Relaxed structures from a DFT study of the reaction H* + H* → H2(g) (recombinative desorption) at the two atoms of one dimer (Ge-H and Ge-H) on otherwise Cl-covered Ge(001)-2×1

They can include metastable forms and reference structures, such as a clean host or a free molecule. Learned potentials proposed many of the starting structures, and made any amorphous part.

A slab (Cl14Ge112H34), relaxed in r2SCAN+rVV10 with the first 64 atoms held:
160
Lattice="16.001 0 0 0 16.001 0 0 0 25" pbc="T T F"
H 2 0.829 6
H 6 0.829 6
H 10.001 0.829 6
H 14.001 0.829 6
H 2 3.171 6
H 6 3.171 6
H 10.001 3.171 6
H 14.001 3.171 6
H 2 4.829 6
H 6 4.829 6
H 10.001 4.829 6
H 14.001 4.829 6
H 2 7.171 6
H 6 7.171 6
H 10.001 7.171 6
H 14.001 7.171 6
H 2 8.83 6
H 6 8.83 6
H 10.001 8.83 6
H 14.001 8.83 6
H 2 11.172 6
H 6 11.172 6
H 10.001 11.172 6
H 14.001 11.172 6
H 2 12.83 6
H 6 12.83 6
H 10.001 12.83 6
H 14.001 12.83 6
H 2 15.172 6
H 6 15.172 6
H 10.001 15.172 6
H 14.001 15.172 6
Ge 2 2 7
Ge 6 2 7
Ge 10.001 2 7
Ge 14.001 2 7
Ge 2 6 7
Ge 6 6 7
Ge 10.001 6 7
Ge 14.001 6 7
Ge 2 10.001 7
Ge 6 10.001 7
Ge 10.001 10.001 7
Ge 14.001 10.001 7
Ge 2 14.001 7
Ge 6 14.001 7
Ge 10.001 14.001 7
Ge 14.001 14.001 7
Ge 0 2 8.414
Ge 4 2 8.414
Ge 8.001 2 8.414
Ge 12.001 2 8.414
Ge 0 6 8.414
Ge 4 6 8.414
Ge 8.001 6 8.414
Ge 12.001 6 8.414
Ge 0 10.001 8.414
Ge 4 10.001 8.414
Ge 8.001 10.001 8.414
Ge 12.001 10.001 8.414
Ge 0 14.001 8.414
Ge 4 14.001 8.414
Ge 8.001 14.001 8.414
Ge 12.001 14.001 8.414
Ge 4.028 0 9.823
Ge 7.975 0 9.824
Ge 12.026 0 9.824
Ge 15.973 0 9.823
Ge 4.03 4.001 9.825
Ge 7.974 4 9.822
Ge 12.027 3.999 9.822
Ge 15.97 4.001 9.825
Ge 4.028 8 9.821
Ge 7.972 8.001 9.819
Ge 12.029 8 9.819
Ge 15.973 8.001 9.821
Ge 4.03 12 9.825
Ge 7.974 12.002 9.822
Ge 12.027 12.001 9.822
Ge 15.97 12 9.825
Ge 10.001 8 11.149
Ge 2 0 11.159
Ge 10 0 11.167
Ge 2 4 11.158
Ge 10 3.999 11.159
Ge 2 8.001 11.157
Ge 2 12.001 11.158
Ge 10.001 12.003 11.159
Ge 6.001 0 11.31
Ge 14 0 11.309
Ge 6.005 4.005 11.314
Ge 13.996 4.005 11.314
Ge 6 8.001 11.306
Ge 14.001 8 11.306
Ge 6.005 11.996 11.314
Ge 13.996 11.996 11.314
Ge 2 2 12.535
Ge 10.001 2.002 12.542
Ge 2 6.001 12.533
Ge 10.001 6.002 12.521
Ge 2 10.001 12.533
Ge 10 9.999 12.521
Ge 2 14.001 12.535
Ge 10 13.999 12.542
Ge 6.002 2.001 12.766
Ge 13.999 2 12.766
Ge 6.013 6.009 12.77
Ge 13.988 6.008 12.77
Ge 6.013 9.993 12.77
Ge 13.988 9.992 12.77
Ge 6.002 14.001 12.766
Ge 13.999 14 12.766
Ge 0.089 2 14.077
Ge 3.911 2 14.078
Ge 8.088 2.004 14.086
Ge 11.914 2.003 14.086
Ge 0.086 6 14.073
Ge 3.914 6.001 14.073
Ge 8.111 6.037 14.075
Ge 11.89 6.037 14.076
Ge 0.086 10 14.073
Ge 3.914 10.001 14.074
Ge 8.111 9.964 14.075
Ge 11.89 9.964 14.076
Ge 0.088 14 14.077
Ge 3.911 14.001 14.078
Ge 8.087 13.998 14.086
Ge 11.913 13.998 14.086
Ge 0.739 -0.001 15.333
Ge 3.26 0 15.334
Ge 8.739 0 15.339
Ge 11.262 0 15.339
Ge 0.739 4.001 15.33
Ge 3.261 4.002 15.33
Ge 8.74 4.021 15.315
Ge 11.261 4.021 15.314
Ge 0.738 7.999 15.328
Ge 3.261 8.001 15.328
Ge 0.738 11.998 15.33
Ge 3.26 12 15.331
Ge 8.74 11.98 15.314
Ge 11.261 11.98 15.315
Ge 8.753 8 15.383
Ge 11.248 8.001 15.383
H 8.185 8 16.803
H 11.815 8.001 16.804
Cl 8.014 4.075 17.346
Cl 11.986 4.076 17.346
Cl 4.031 8.001 17.342
Cl 15.968 8 17.341
Cl 8.013 11.926 17.345
Cl 11.986 11.926 17.346
Cl 0 0 17.353
Cl 3.999 0 17.354
Cl 8.007 0 17.362
Cl 11.994 0.001 17.363
Cl 0.006 4.002 17.354
Cl 3.995 4.003 17.353
Cl 0.005 11.999 17.354
Cl 3.993 12.001 17.354
